Relaxed structures from a DFT study of these cases:
- a 2-atom Co cluster on monolayer h-BN
- a single Co adatom on monolayer h-BN
- a 3-atom Co cluster on monolayer h-BN
- a 4-atom Co cluster on monolayer h-BN
- a 5-atom Co cluster on monolayer h-BN
- a 6-atom Co cluster on monolayer h-BN

They can include metastable forms and reference structures, such as a clean host or a free molecule. Learned potentials proposed many of the starting structures, and made any amorphous part.

A slab (B25Co3N25, net moment 7 μB), relaxed in r2SCAN+rVV10:
53
Lattice="12.4975 0 0 6.2488 10.8232 0 0 0 18.5" pbc="T T F"
N 8.749 0.723 1.94
N 14.997 7.2 1.936
B 0.006 0.002 1.997
B 2.5 0 2.016
B 4.994 0.002 1.992
B 7.48 0.011 1.964
B 10.015 0.011 1.956
N 1.252 0.722 2.007
N 3.747 0.722 2.004
N 6.237 0.728 1.952
N 11.259 0.727 1.964
B 1.251 2.166 2.004
B 3.749 2.166 2.002
B 6.245 2.168 1.987
B 8.748 2.176 1.994
B 11.252 2.169 1.993
N 2.499 2.886 2.002
N 4.998 2.888 2
N 7.498 2.887 2.002
N 9.999 2.887 2.004
N 12.499 2.887 2.003
B 2.5 4.328 1.997
B 4.999 4.329 2.008
B 7.498 4.331 2.024
B 9.998 4.331 2.026
B 12.498 4.329 2.011
N 3.75 5.048 1.995
N 13.747 5.048 1.996
N 6.249 5.051 2.021
N 8.748 5.051 2.035
N 11.248 5.051 2.023
B 3.75 6.488 1.981
B 6.25 6.493 2.026
B 8.748 6.494 2.042
B 11.247 6.493 2.028
B 13.747 6.488 1.981
N 4.999 7.215 2.005
N 7.499 7.215 2.038
N 9.998 7.215 2.04
N 12.498 7.215 2.006
B 14.996 8.635 1.969
B 5.008 8.653 2.005
B 7.5 8.657 2.03
B 9.997 8.658 2.031
B 12.488 8.653 2.004
N 6.249 9.38 2.012
N 8.748 9.38 2.028
N 11.247 9.38 2.012
N 13.747 9.381 1.952
N 16.247 9.382 1.957
Co 14.987 10.091 3.71
Co 15.028 8.581 5.492
Co 14.267 10.721 5.747

A slab (B25Co3N25, net moment 7 μB), relaxed in r2SCAN+rVV10:
53
Lattice="12.4975 0 0 6.2488 10.8232 0 0 0 18.5" pbc="T T F"
N 11.248 0.708 1.948
N 9.998 2.886 1.949
N 12.499 2.887 1.936
N 8.736 5.058 1.944
B 2.501 -0.001 2.021
B 4.999 0 2.041
B 7.498 0 2.03
N 1.25 0.721 1.996
N 3.75 0.721 2.032
N 6.249 0.722 2.038
N 8.748 0.721 2.01
B 11.248 2.143 1.962
B 1.26 2.159 1.988
B 3.751 2.164 2.021
B 6.248 2.164 2.025
B 8.739 2.159 2.002
N 2.501 2.886 2
N 4.999 2.886 2.02
N 7.498 2.887 2.005
B 2.505 4.33 1.99
B 4.999 4.329 2.008
B 7.493 4.332 1.982
B 9.978 4.34 1.971
B 12.515 4.339 1.953
N 3.751 5.051 2.002
N 6.246 5.051 1.995
N 11.249 5.051 1.965
N 13.758 5.057 1.965
B 3.751 6.495 2.005
B 6.248 6.494 1.998
B 8.743 6.497 1.988
B 11.247 6.505 2.012
B 13.751 6.498 2
N 4.999 7.215 2.002
N 7.497 7.217 1.998
N 9.997 7.216 2.013
N 12.498 7.216 2.019
N 14.998 7.217 2.009
B 4.999 8.658 2.002
B 7.498 8.659 2.009
B 9.998 8.66 2.03
B 12.498 8.661 2.034
B 14.997 8.659 2.017
N 6.249 9.378 1.998
N 8.749 9.38 2.022
N 11.248 9.38 2.041
N 13.747 9.38 2.03
N 16.246 9.378 2.003
B 6.25 10.818 1.983
B 16.246 10.818 1.989
Co 11.235 3.569 3.713
Co 10.025 4.255 5.586
Co 11.401 2.434 5.661

A slab (B25Co3N25, net moment 5 μB), relaxed in PBEsol:
53
Lattice="12.5185 0 0 6.2592 10.8413 0 0 0 18.5311" pbc="T T F"
B 2.506 0.002 1.933
N 1.256 0.726 1.938
N 3.756 0.723 1.928
B 1.252 2.168 1.943
B 3.755 2.165 1.935
N 2.503 2.886 1.936
N 5.008 2.885 1.949
N 8.768 9.399 1.945
B 0.008 0.004 1.988
B 5.006 0.002 1.952
B 7.503 0.003 2.032
N 6.256 0.725 1.975
N 8.758 0.731 2.046
N 11.272 0.731 2.017
B 6.259 2.167 1.972
B 8.761 2.173 2.017
B 11.268 2.174 1.996
N 7.511 2.89 1.999
N 10.015 2.893 2.007
N 12.519 2.89 1.968
B 2.504 4.327 1.975
B 5.006 4.326 1.99
B 7.515 4.332 2.008
B 10.015 4.337 1.999
B 12.515 4.332 1.979
N 3.755 5.038 2.017
N 6.263 5.048 2.016
N 13.766 5.049 1.983
N 8.764 5.059 2.007
N 11.265 5.059 1.99
B 6.28 6.495 2.021
B 8.768 6.505 2.002
B 11.261 6.504 1.992
B 13.748 6.492 1.999
N 5.025 7.217 1.992
N 7.523 7.231 2.013
N 10.015 7.229 1.983
N 12.508 7.229 2.004
N 15.002 7.217 1.998
B 7.52 8.68 1.989
B 10.015 8.674 1.958
B 12.511 8.68 2.007
N 6.278 9.407 2.021
N 11.263 9.399 1.957
B 10.014 0.027 2.062
N 13.752 9.406 2.07
N 16.275 9.42 2.117
B 3.753 6.487 2.153
B 5.03 8.679 2.178
B 15.001 8.675 2.213
Co 4.979 7.077 3.991
Co 15.151 7.354 3.975
Co 16.525 9.036 4.082

A slab (B25Co3N25, net moment 5 μB), relaxed in rev-vdW-DF2:
53
Lattice="12.5465 0 0 6.2732 10.8656 0 0 0 18.5725" pbc="T T F"
B 2.511 0.002 1.941
B 5.017 0.002 1.943
N 3.764 0.725 1.934
N 10.037 7.245 1.943
B 10.037 8.694 1.93
N 8.787 9.42 1.931
N 11.289 9.419 1.934
B 0.008 0.002 2.024
B 7.521 0.002 2.029
N 1.258 0.727 1.963
N 6.271 0.727 1.965
B 1.255 2.173 1.964
B 3.764 2.171 1.952
B 6.273 2.173 1.964
B 8.782 2.176 2.005
B 11.293 2.176 2.005
N 2.509 2.893 1.961
N 5.019 2.894 1.96
N 7.528 2.897 1.977
N 10.037 2.898 1.995
N 12.546 2.897 1.977
B 2.511 4.338 2.004
B 5.017 4.338 2
B 7.531 4.342 1.973
B 10.037 4.346 1.971
B 12.543 4.342 1.975
N 6.276 5.063 1.986
N 8.784 5.07 1.963
N 11.291 5.07 1.965
N 13.798 5.062 1.991
B 6.294 6.508 1.991
B 8.787 6.519 1.957
B 11.287 6.519 1.96
B 13.78 6.507 2.003
N 5.034 7.235 2.039
N 7.537 7.246 1.973
N 12.538 7.246 1.982
B 7.534 8.7 1.98
B 12.541 8.7 1.988
B 10.037 0.021 2.103
N 8.78 0.73 2.053
N 11.295 0.73 2.05
N 3.764 5.053 2.059
N 15.038 7.233 2.063
N 6.29 9.427 2.055
N 13.785 9.427 2.064
B 3.765 6.503 2.191
N 16.311 9.439 2.234
B 5.046 8.695 2.252
B 15.029 8.696 2.264
Co 4.958 7.363 4.038
Co 15.112 7.414 4.065
Co 16.336 9.208 4.379

A slab (B25Co3N25, net moment 5 μB), relaxed in PBEsol:
53
Lattice="12.5185 0 0 6.2592 10.8413 0 0 0 18.5311" pbc="T T F"
B 0.007 0.004 1.992
B 2.503 0 2.005
B 5.001 0.003 1.992
B 7.489 0.012 1.981
B 10.039 0.013 1.988
N 1.256 0.724 1.995
N 3.752 0.724 1.996
N 6.242 0.732 1.967
N 8.762 0.722 1.956
N 11.287 0.734 1.965
B 1.254 2.169 1.993
B 3.754 2.169 1.994
B 6.253 2.171 1.992
B 8.763 2.179 2.016
B 11.274 2.172 1.992
N 2.504 2.891 1.994
N 5.004 2.894 1.997
N 7.51 2.891 2.015
N 10.016 2.891 2.013
N 12.522 2.894 1.996
B 2.504 4.335 1.996
B 5.007 4.336 2.008
B 7.511 4.337 2.027
B 10.015 4.337 2.026
B 12.519 4.337 2.007
N 3.757 5.056 2
N 6.259 5.059 2.023
N 8.762 5.059 2.037
N 11.266 5.059 2.022
N 13.77 5.056 1.999
B 3.755 6.498 1.995
B 6.26 6.504 2.028
B 8.763 6.505 2.039
B 11.265 6.504 2.027
B 13.769 6.498 1.996
N 5.008 7.226 2.018
N 7.511 7.227 2.037
N 10.014 7.228 2.036
N 12.518 7.226 2.015
N 15.022 7.207 1.972
B 15.021 8.648 1.985
B 5.017 8.668 2.016
B 7.512 8.673 2.026
B 10.014 8.673 2.026
B 12.509 8.668 2.012
N 6.26 9.396 2.013
N 8.763 9.396 2.02
N 11.266 9.396 2.013
N 13.77 9.396 1.959
N 16.272 9.395 1.955
Co 15.079 10.154 3.56
Co 15.488 9.2 5.535
Co 8.27 0.151 5.553

A slab (B25Co3N25, net moment 5 μB), relaxed in rev-vdW-DF2:
53
Lattice="12.5465 0 0 6.2732 10.8656 0 0 0 18.5725" pbc="T T F"
N 13.801 9.417 1.947
B 0.005 0.004 2
B 2.509 0 2.017
B 5.013 0.003 1.991
B 7.507 0.011 1.962
B 10.059 0.012 1.983
N 1.258 0.726 2.009
N 3.761 0.725 2.005
N 6.258 0.733 1.954
N 8.781 0.724 1.953
N 11.309 0.734 1.97
B 1.256 2.174 2.009
B 3.763 2.174 2.004
B 6.268 2.176 1.99
B 8.783 2.184 2.016
B 11.298 2.176 2.001
N 2.51 2.898 2.007
N 5.016 2.9 2.004
N 7.526 2.898 2.017
N 10.038 2.898 2.022
N 12.549 2.9 2.012
B 2.509 4.345 2.006
B 5.018 4.346 2.016
B 7.528 4.348 2.036
B 10.038 4.347 2.039
B 12.547 4.346 2.021
N 3.765 5.067 2.005
N 6.273 5.071 2.032
N 11.292 5.071 2.035
N 13.8 5.067 2.008
B 3.764 6.513 1.992
B 6.274 6.519 2.035
B 11.291 6.519 2.037
B 13.801 6.513 1.995
N 5.018 7.242 2.016
N 7.528 7.244 2.048
N 10.037 7.244 2.048
N 12.547 7.243 2.016
N 15.056 7.226 1.96
B 5.028 8.687 2.014
B 7.529 8.693 2.036
B 10.036 8.692 2.034
B 12.538 8.688 2.007
B 15.055 8.669 1.965
N 6.274 9.417 2.018
N 8.783 9.416 2.032
N 11.291 9.417 2.013
N 16.309 9.415 1.952
N 8.783 5.071 2.05
B 8.783 6.519 2.052
Co 15.108 10.173 3.61
Co 8.294 0.172 5.621
Co 15.511 9.211 5.6

A slab (B25Co4N25, net moment 10 μB), relaxed in r2SCAN+rVV10:
54
Lattice="12.4975 0 0 6.2488 10.8232 0 0 0 18.5" pbc="T T F"
B 5 -0.001 1.999
B 7.495 -0.001 2.007
N 1.253 0.721 1.996
N 3.75 0.721 1.994
N 6.248 0.721 1.997
N 8.744 0.723 2.007
B 1.254 2.167 2.005
B 3.751 2.164 1.999
B 6.248 2.164 1.998
B 8.743 2.164 1.998
B 11.245 2.189 2.032
N 2.499 2.886 2
N 4.999 2.886 1.997
N 7.498 2.887 1.989
N 9.995 2.889 1.978
N 12.499 2.889 2.005
B 2.5 4.33 2
B 4.998 4.329 1.996
B 7.498 4.33 1.987
B 9.996 4.334 1.983
B 12.499 4.336 1.999
N 3.749 5.051 1.995
N 6.248 5.051 1.988
N 8.748 5.052 1.981
N 11.248 5.051 1.991
N 13.747 5.052 1.996
B 3.749 6.494 1.993
B 6.249 6.493 1.985
B 8.749 6.494 1.985
B 11.248 6.495 1.995
B 13.747 6.495 1.998
N 4.999 7.215 1.984
N 7.499 7.215 1.979
N 9.998 7.215 1.99
N 12.497 7.216 2
N 14.996 7.215 1.992
B 4.997 8.655 1.991
B 7.502 8.655 1.981
B 10 8.658 1.995
B 12.498 8.659 2.006
B 14.995 8.656 2.001
N 6.25 9.377 1.976
N 8.75 9.38 1.988
N 11.248 9.38 2
N 13.747 9.38 2.009
N 16.246 9.375 1.996
B 6.269 10.809 2.031
B 8.754 10.821 1.994
N 11.251 0.723 2.126
B 16.228 10.812 2.086
Co 11.338 0.806 4.2
Co 16.003 10.468 5.529
Co 10.507 1.711 6.04
Co 18.242 10.558 6.016

A slab (B25Co4N25, net moment 8 μB), relaxed in r2SCAN+rVV10:
54
Lattice="12.4975 0 0 6.2488 10.8232 0 0 0 18.5" pbc="T T F"
B 9.997 4.33 1.934
N 8.751 5.052 1.94
N 11.246 5.051 1.917
B 8.749 6.494 1.927
B 11.247 6.494 1.903
B 13.743 6.498 1.932
N 7.501 7.216 1.942
N 9.998 7.214 1.903
N 12.496 7.216 1.899
N 14.993 7.221 1.933
B 9.998 8.654 1.922
B 12.499 8.657 1.912
B 14.996 8.662 1.934
N 8.747 9.373 1.947
N 11.249 9.374 1.925
N 13.747 9.38 1.927
B 9.998 0 1.962
N 1.247 0.719 2.024
N 6.251 0.717 2.01
N 8.749 0.721 1.966
N 11.247 0.721 1.975
B 8.751 2.164 1.979
B 11.243 2.164 1.972
N 7.505 2.887 2.027
N 9.998 2.886 1.953
N 12.491 2.888 1.998
B 7.502 4.336 2.012
B 12.492 4.333 1.963
N 13.738 5.057 1.977
B 6.255 6.493 2.002
B 16.244 6.505 1.98
N 5.001 7.218 2.005
B 5 8.66 1.976
B 7.497 8.655 1.95
N 6.249 9.38 1.97
N 16.247 9.381 1.954
B 8.743 10.811 2.022
B 11.253 10.811 2.002
B 13.75 10.821 1.964
B 18.744 10.821 1.987
N 3.75 0.696 2.094
B 6.265 2.158 2.079
B 13.733 2.161 2.065
B 14.985 4.346 2.114
N 3.743 5.067 2.059
N 6.265 5.06 2.065
N 2.478 2.895 2.183
N 5.022 2.882 2.224
B 5.014 4.349 2.296
B 3.749 2.145 2.397
Co 3.576 0.993 4.325
Co 4.846 3 4.305
Co 3.979 5.091 4.338
Co 2.57 3.083 4.355

A slab (B25Co4N25, net moment 8 μB), relaxed in r2SCAN+rVV10:
54
Lattice="12.4975 0 0 6.2488 10.8232 0 0 0 18.5" pbc="T T F"
N 1.249 0.722 1.944
N 3.749 0.723 1.947
N 11.248 0.72 1.943
B 1.249 2.165 1.948
B 11.247 2.163 1.944
N 12.498 2.882 1.944
B 0 0.002 1.952
B 2.499 0.005 1.96
B 4.999 0.002 1.952
B 7.5 0.004 1.972
B 9.998 0.002 1.958
N 6.249 0.723 1.957
N 8.749 0.722 1.955
B 3.749 2.165 1.958
B 6.249 2.164 1.965
B 8.749 2.165 1.958
N 2.5 2.886 1.963
N 4.999 2.886 1.968
N 7.498 2.886 1.972
N 9.997 2.883 1.951
B 2.501 4.326 1.995
B 4.999 4.327 1.988
B 7.497 4.326 2.004
B 10.004 4.324 2.002
B 12.492 4.323 1.994
N 3.75 5.05 1.996
N 6.248 5.05 2.002
N 8.747 5.048 2.038
N 11.248 5.036 2.019
N 13.748 5.047 2.026
B 3.754 6.492 2
B 6.243 6.491 2.005
N 4.999 7.216 1.99
N 7.49 7.217 2.025
N 15.006 7.217 2.016
B 4.999 8.659 1.979
B 7.494 8.662 2
B 15.001 8.663 2.002
N 6.247 9.381 1.972
N 8.744 9.384 1.995
N 11.247 9.385 1.967
N 13.752 9.384 2.007
N 16.249 9.382 1.974
B 8.727 6.486 2.077
B 13.768 6.486 2.058
N 12.517 7.22 2.144
B 9.996 8.68 2.063
B 12.5 8.677 2.077
N 9.978 7.223 2.177
B 11.251 6.467 2.298
Co 10.135 7.1 4.222
Co 12.363 7.079 4.187
Co 11.312 8.437 5.652
Co 11.218 6.005 5.848

A slab (B25Co4N25, net moment 6 μB), relaxed in r2SCAN+rVV10:
54
Lattice="12.4975 0 0 6.2488 10.8232 0 0 0 18.5" pbc="T T F"
B 11.247 2.166 1.934
N 10.002 2.888 1.933
N 12.493 2.889 1.935
B 10 4.33 1.921
B 12.495 4.331 1.925
N 8.752 5.053 1.928
N 11.247 5.051 1.908
N 13.743 5.053 1.934
B 8.75 6.493 1.931
B 11.248 6.492 1.921
B 13.746 6.493 1.934
N 9.998 7.211 1.928
N 12.498 7.211 1.932
N 14.996 7.215 1.95
B 10.002 -0.001 1.97
B 12.492 0 1.963
N 1.24 0.723 1.991
N 8.757 0.722 2.01
N 11.247 0.722 1.95
B 8.755 2.171 1.999
B 13.74 2.172 1.995
B 7.508 4.33 1.993
B 14.987 4.332 1.994
B 4.998 4.353 2.02
N 3.743 5.058 1.99
N 6.255 5.058 2
B 6.25 6.498 1.968
B 16.245 6.499 1.963
N 4.999 7.217 1.96
N 7.499 7.215 1.95
B 10.002 8.65 1.993
B 12.495 8.65 1.998
B 4.999 8.659 1.957
B 7.496 8.655 1.968
B 15 8.655 1.97
N 6.248 9.38 1.96
N 8.745 9.372 2
N 13.751 9.373 2.01
N 16.248 9.38 1.964
B 8.727 10.812 2.02
N 3.728 0.709 2.102
N 2.482 2.897 2.065
N 4.999 2.91 2.103
N 7.518 2.896 2.058
N 11.249 9.358 2.057
B 13.77 10.81 2.055
N 6.272 0.708 2.18
B 3.731 2.175 2.247
B 6.272 2.182 2.283
B 11.244 10.795 2.281
Co 3.78 0.73 4.117
Co 5.007 2.853 4.118
Co 6.018 0.855 4.178
Co 4.765 1.576 6.018

A slab (B25Co4N25, net moment 6 μB), relaxed in PBEsol:
54
Lattice="12.5185 0 0 6.2592 10.8413 0 0 0 18.5311" pbc="T T F"
B 10.015 -0.001 1.949
N 10.015 2.892 1.944
B 10.014 4.338 1.929
N 8.767 5.062 1.931
N 11.262 5.062 1.927
B 8.765 6.506 1.915
B 11.264 6.506 1.912
N 7.515 7.23 1.925
N 10.014 7.228 1.897
N 12.514 7.23 1.92
B 7.512 8.672 1.925
B 10.015 8.671 1.912
B 12.517 8.672 1.921
N 6.26 9.396 1.942
N 8.763 9.392 1.925
N 11.267 9.392 1.923
N 13.77 9.395 1.939
N 1.248 0.714 2.011
N 6.263 0.713 2.009
N 8.764 0.722 1.956
N 11.266 0.722 1.957
B 8.769 2.167 1.965
B 11.261 2.167 1.965
N 7.523 2.893 2.012
N 12.507 2.893 2.01
B 7.518 4.344 2.006
B 12.511 4.344 2.001
B 6.268 6.507 1.997
B 13.761 6.508 1.991
B 16.274 6.533 2.041
N 5.014 7.236 1.999
N 15.015 7.236 1.996
B 5.01 8.677 1.96
B 15.02 8.677 1.958
N 16.274 9.397 1.952
B 6.256 10.837 1.965
B 8.766 10.832 2.002
B 11.265 10.832 2.001
B 13.774 10.837 1.963
N 3.756 0.7 2.077
B 6.287 2.154 2.067
B 13.744 2.154 2.065
N 3.755 5.083 2.111
N 6.279 5.07 2.078
N 13.75 5.071 2.07
N 2.479 2.875 2.179
N 5.033 2.874 2.187
B 3.756 2.137 2.304
B 5.028 4.356 2.293
B 15 4.356 2.288
Co 3.749 4.817 4.052
Co 2.586 2.932 4.17
Co 4.904 2.931 4.179
Co 3.738 3.234 5.94

A slab (B25Co4N25, net moment 6 μB), relaxed in rev-vdW-DF2:
54
Lattice="12.5465 0 0 6.2732 10.8656 0 0 0 18.5725" pbc="T T F"
B 10.037 4.347 1.94
N 8.786 5.072 1.939
N 11.288 5.072 1.938
B 8.785 6.521 1.925
B 11.29 6.521 1.925
N 7.532 7.246 1.929
N 10.037 7.244 1.911
N 12.542 7.246 1.93
B 7.529 8.692 1.933
B 10.037 8.69 1.927
B 12.546 8.692 1.934
N 6.274 9.417 1.947
N 8.783 9.413 1.938
N 11.292 9.413 1.939
N 13.8 9.417 1.948
B 10.037 -0.001 1.959
N 1.251 0.716 2.013
N 6.277 0.716 2.015
N 8.783 0.724 1.966
N 11.291 0.724 1.965
B 8.787 2.172 1.974
B 11.287 2.172 1.973
N 7.537 2.898 2.016
N 10.037 2.898 1.954
N 12.538 2.898 2.015
B 7.534 4.353 2.005
B 12.54 4.353 2.005
B 6.282 6.522 1.991
B 13.792 6.522 1.991
B 16.31 6.545 2.028
N 5.025 7.251 1.993
N 15.049 7.251 1.993
B 5.02 8.696 1.963
B 15.054 8.696 1.963
N 16.311 9.418 1.959
B 6.27 10.861 1.97
B 8.784 10.857 2.008
B 11.291 10.856 2.009
B 13.804 10.861 1.971
N 3.764 0.705 2.081
B 6.297 2.159 2.071
B 13.777 2.159 2.069
N 3.764 5.092 2.089
N 6.291 5.081 2.064
N 13.783 5.081 2.064
N 2.487 2.881 2.202
N 5.041 2.881 2.204
B 3.764 2.143 2.292
B 5.037 4.367 2.277
B 15.037 4.367 2.275
Co 3.765 4.88 4.059
Co 2.596 2.966 4.238
Co 4.939 2.969 4.24
Co 3.767 3.339 6.003

A slab (B25Co4N25, net moment 8 μB), relaxed in PBEsol:
54
Lattice="12.5185 0 0 6.2592 10.8413 0 0 0 18.5311" pbc="T T F"
B 10.016 0.002 1.948
B 12.518 0.002 1.949
N 1.251 0.724 1.942
N 3.755 0.724 1.946
N 6.26 0.723 1.945
N 8.764 0.724 1.942
N 11.267 0.723 1.936
B 1.251 2.169 1.947
B 8.764 2.169 1.948
B 11.266 2.168 1.941
N 10.014 2.889 1.947
N 12.519 2.888 1.946
B 2.502 0.005 1.964
B 5.007 0.002 1.95
B 7.513 0.005 1.963
B 3.755 2.168 1.953
B 6.259 2.168 1.953
N 2.504 2.89 1.961
N 5.008 2.89 1.958
N 7.51 2.89 1.961
B 2.506 4.332 2
B 5.007 4.334 1.983
B 7.509 4.332 2.001
B 10.02 4.332 2.011
B 12.513 4.331 2.01
N 11.267 5.045 2.048
N 3.757 5.058 1.998
N 6.258 5.058 1.999
N 8.761 5.054 2.045
N 13.773 5.054 2.042
B 3.762 6.502 2.006
B 6.253 6.502 2.007
N 5.008 7.228 1.991
N 7.5 7.23 2.035
N 15.033 7.23 2.031
B 5.008 8.674 1.977
B 7.506 8.677 2.009
B 15.028 8.677 2.006
N 6.258 9.397 1.97
N 8.758 9.401 2.012
N 11.267 9.402 1.981
N 13.776 9.401 2.009
N 16.276 9.398 1.969
B 8.739 6.495 2.091
B 13.794 6.495 2.086
B 10.012 8.695 2.093
B 12.521 8.695 2.089
N 9.993 7.233 2.177
N 12.54 7.233 2.168
B 11.268 6.479 2.327
Co 10.099 7.128 4.181
Co 12.433 7.106 4.167
Co 11.274 8.344 5.567
Co 11.264 6.053 5.7

A slab (B25Co4N25, net moment 8 μB), relaxed in rev-vdW-DF2:
54
Lattice="12.5465 0 0 6.2732 10.8656 0 0 0 18.5725" pbc="T T F"
B 2.507 0.004 1.967
B 5.019 0.003 1.955
B 7.53 0.005 1.971
B 10.038 0.002 1.963
B 12.545 0.002 1.961
N 1.253 0.725 1.953
N 3.763 0.725 1.954
N 6.274 0.725 1.958
N 8.784 0.725 1.957
N 11.291 0.725 1.951
B 1.254 2.173 1.958
B 3.764 2.173 1.966
B 6.273 2.173 1.97
B 8.783 2.173 1.963
B 11.292 2.173 1.952
N 2.51 2.896 1.972
N 5.019 2.897 1.976
N 7.527 2.896 1.978
N 10.036 2.895 1.957
N 12.547 2.896 1.953
B 2.512 4.342 2.005
B 5.019 4.344 1.999
B 7.526 4.343 2.012
B 10.041 4.341 2.006
B 12.542 4.342 2.002
N 3.765 5.07 2.009
N 6.272 5.07 2.014
N 8.78 5.066 2.045
N 11.292 5.058 2.028
N 13.804 5.066 2.036
B 3.769 6.517 2.013
B 6.268 6.518 2.018
N 5.019 7.244 2.001
N 7.519 7.246 2.039
N 15.065 7.245 2.03
B 5.019 8.693 1.989
B 7.523 8.696 2.01
B 15.06 8.695 2.007
N 6.272 9.418 1.981
N 8.779 9.42 2.003
N 11.292 9.422 1.974
N 13.805 9.421 2.003
N 16.311 9.418 1.981
B 8.761 6.511 2.093
B 13.823 6.511 2.082
B 10.035 8.713 2.073
B 12.549 8.713 2.072
N 12.566 7.249 2.168
N 10.019 7.25 2.177
B 11.293 6.495 2.288
Co 10.191 7.129 4.235
Co 12.391 7.119 4.213
Co 11.315 8.426 5.7
Co 11.268 6.02 5.848

A slab (B25Co5N25, net moment 11 μB), relaxed in r2SCAN+rVV10:
55
Lattice="12.4975 0 0 6.2488 10.8232 0 0 0 18.5" pbc="T T F"
B 4.999 4.329 1.948
N 3.748 5.048 1.946
B 2.504 0.003 1.996
B 4.999 0.001 1.981
B 7.494 0.004 2.002
N 1.254 0.725 1.996
N 3.751 0.723 1.975
N 6.248 0.723 1.978
N 8.744 0.725 2.006
N 11.248 0.725 1.978
B 1.251 2.168 1.969
B 3.75 2.167 1.961
B 6.248 2.167 1.965
B 8.747 2.169 1.978
B 11.248 2.167 1.965
N 2.5 2.886 1.955
N 4.999 2.886 1.952
N 7.498 2.887 1.963
N 9.998 2.887 1.968
N 12.498 2.886 1.96
B 2.499 4.329 1.956
B 7.498 4.329 1.962
B 9.998 4.329 1.974
B 12.498 4.329 1.969
N 6.249 5.048 1.95
N 8.749 5.05 1.977
N 11.248 5.05 1.977
N 13.747 5.05 1.969
B 3.754 6.489 1.988
B 6.244 6.489 1.989
B 8.75 6.491 2
B 11.248 6.492 1.992
B 13.745 6.491 1.997
N 4.999 7.204 2
N 7.499 7.213 2.023
N 9.998 7.214 1.999
N 12.497 7.214 1.998
N 14.996 7.212 2.021
B 7.518 8.652 2.05
B 10.003 8.656 1.997
B 12.492 8.656 1.998
N 8.756 9.382 2.009
N 11.247 9.38 1.987
N 13.739 9.382 2.009
B 9.996 0.021 2.075
B 12.501 0.017 2.053
B 14.974 8.65 2.066
N 6.268 9.386 2.142
N 16.229 9.385 2.167
B 5.004 8.633 2.262
Co 16.237 9.216 4.216
Co 6.018 9.242 4.252
Co 17.377 10.662 5.679
Co 4.88 8.12 5.869
Co 15.566 9.405 6.386

A slab (B25Co5N25, net moment 11 μB), relaxed in r2SCAN+rVV10:
55
Lattice="12.4975 0 0 6.2488 10.8232 0 0 0 18.5" pbc="T T F"
N 1.252 0.718 2.04
N 3.751 0.721 2.01
N 6.247 0.72 2.001
N 8.746 0.718 2.019
N 11.248 0.709 2.034
B 3.755 2.162 2.001
B 6.243 2.162 1.994
B 8.727 2.157 2.021
N 2.508 2.888 2.005
N 4.999 2.887 1.987
N 7.491 2.888 1.992
B 2.503 4.334 1.987
B 4.999 4.331 1.976
B 7.495 4.334 1.981
B 9.995 4.347 2.049
B 12.5 4.35 2.049
N 3.751 5.053 1.97
N 6.248 5.053 1.969
N 8.743 5.055 1.975
N 11.249 5.055 1.959
N 13.752 5.055 1.973
B 3.75 6.496 1.964
B 6.248 6.496 1.966
B 8.747 6.497 1.97
B 11.248 6.495 1.961
B 13.749 6.498 1.964
N 4.999 7.217 1.963
N 7.498 7.217 1.966
N 9.998 7.215 1.97
N 12.498 7.215 1.963
N 14.998 7.217 1.959
B 4.999 8.659 1.97
B 7.499 8.658 1.98
B 9.998 8.657 1.987
B 12.497 8.656 1.98
B 14.996 8.658 1.97
N 6.25 9.378 1.979
N 8.75 9.379 1.994
N 11.248 9.379 1.991
N 13.746 9.379 1.984
N 16.246 9.378 1.97
B 6.247 10.817 2.018
B 8.752 10.819 2.016
B 11.247 10.819 2.002
B 13.743 10.819 2.003
B 16.25 10.817 2.006
B 1.272 2.157 2.058
N 9.98 2.888 2.089
N 12.514 2.892 2.137
B 11.243 2.147 2.226
Co 10.135 2.799 4.179
Co 12.477 2.816 4.221
Co 10.666 4.493 5.533
Co 12.858 4.168 5.946
Co 11.327 2.375 6.114

A slab (B25Co5N25, net moment 11 μB), relaxed in r2SCAN+rVV10:
55
Lattice="12.4975 0 0 6.2488 10.8232 0 0 0 18.5" pbc="T T F"
N 7.496 7.213 1.903
B 7.495 8.658 1.911
B 12.5 8.659 1.914
N 6.247 9.38 1.933
N 8.743 9.378 1.886
N 11.254 9.379 1.853
N 13.748 9.38 1.936
B 7.502 0 1.963
B 9.998 -0.001 1.983
N 1.246 0.723 2.002
N 6.254 0.724 1.976
N 8.75 0.722 1.988
N 11.247 0.722 1.997
B 6.253 2.164 2.025
B 8.749 2.164 2.025
B 11.247 2.163 2.034
B 13.744 2.163 2.041
N 7.499 2.887 2.032
N 9.998 2.887 2.047
N 12.497 2.886 2.044
B 4.999 4.333 2.035
B 7.497 4.329 2.035
B 12.5 4.327 2.048
B 14.997 4.332 2.041
N 3.749 5.051 2.023
N 6.248 5.051 2.014
N 13.747 5.051 2.03
B 3.749 6.495 1.986
B 6.247 6.494 1.954
B 8.734 6.491 2.034
B 11.26 6.488 2.039
B 13.75 6.494 1.99
N 4.998 7.215 1.955
N 12.499 7.214 1.96
N 14.997 7.215 1.971
B 4.999 8.659 1.951
B 9.999 8.672 1.976
B 14.998 8.659 1.959
N 16.247 9.38 1.963
B 8.733 10.812 2.023
B 11.263 10.814 2
B 18.743 10.822 1.979
N 3.75 0.721 2.094
B 3.749 2.179 2.065
N 2.499 2.887 2.058
N 5 2.887 2.055
B 9.997 4.328 2.064
N 8.747 5.051 2.054
N 11.249 5.05 2.059
N 9.999 7.218 2.09
Co 3.783 0.331 4.235
Co 9.994 7.629 4.322
Co 11.214 9.429 5.119
Co 7.896 7.342 5.252
Co 8.86 9.404 5.272
